Relaxed structures: P63/mmc WSe2(0001) on P-3m1 HfS2(0001)

4 cells of WSe2(0001) on 3 of HfS2(0001), with [2-1-10] along [1-100]; the film is strained by −4.7% and −4.7% in the plane and +3.3% along its normal. The learned potential PET-MAD placed the film on the substrate, for up to three pairs of terminations. DFT then relaxed up to 6 Å on each side of the interface, with the rest of the substrate held and the rest of the film rigid, and the same atoms of each slab alone.

The strained slab of P63/mmc WSe2(0001) alone (32 Se and 16 W atoms), relaxed in r2SCAN+rVV10:
48
Lattice="0 6.287 0 -5.4447 -3.1435 0 0 0 38.4" pbc="T T F"
Se -5.301 0.081 7.296
Se -2.578 1.653 7.296
Se -5.301 3.225 7.296
Se -2.579 4.797 7.296
W -4.392 -1.491 9.019
W -1.671 0.081 9.019
W -4.393 1.653 9.019
W -1.671 3.225 9.019
Se -5.3 0.082 10.744
Se -2.578 1.653 10.744
Se -5.301 3.225 10.744
Se -2.578 4.797 10.745
Se -4.399 -1.487 14.095
Se -1.677 0.084 14.095
Se -4.399 1.656 14.095
Se -1.677 3.228 14.095
W -5.306 -3.059 15.822
W -2.583 -1.488 15.822
W -5.306 0.084 15.822
W -2.583 1.656 15.822
Se -4.398 -1.487 17.55
Se -1.676 0.085 17.55
Se -4.398 1.657 17.55
Se -1.676 3.228 17.55
Se -5.305 0.079 20.858
Se -2.583 1.651 20.858
Se -5.305 3.222 20.858
Se -2.583 4.794 20.858
W -4.399 -1.492 22.585
W -1.677 0.079 22.585
W -4.399 1.651 22.585
W -1.677 3.223 22.585
Se -5.305 0.079 24.311
Se -2.583 1.651 24.311
Se -5.305 3.222 24.311
Se -2.583 4.794 24.311
Se -4.387 -1.489 27.676
Se -1.665 0.083 27.676
Se -4.387 1.655 27.676
Se -1.665 3.227 27.676
W -5.293 0.084 29.401
W -2.571 1.656 29.401
W -5.293 3.227 29.401
W -2.571 4.799 29.401
Se -4.383 -1.488 31.133
Se -1.66 0.083 31.133
Se -4.383 1.655 31.133
Se -1.66 3.227 31.133
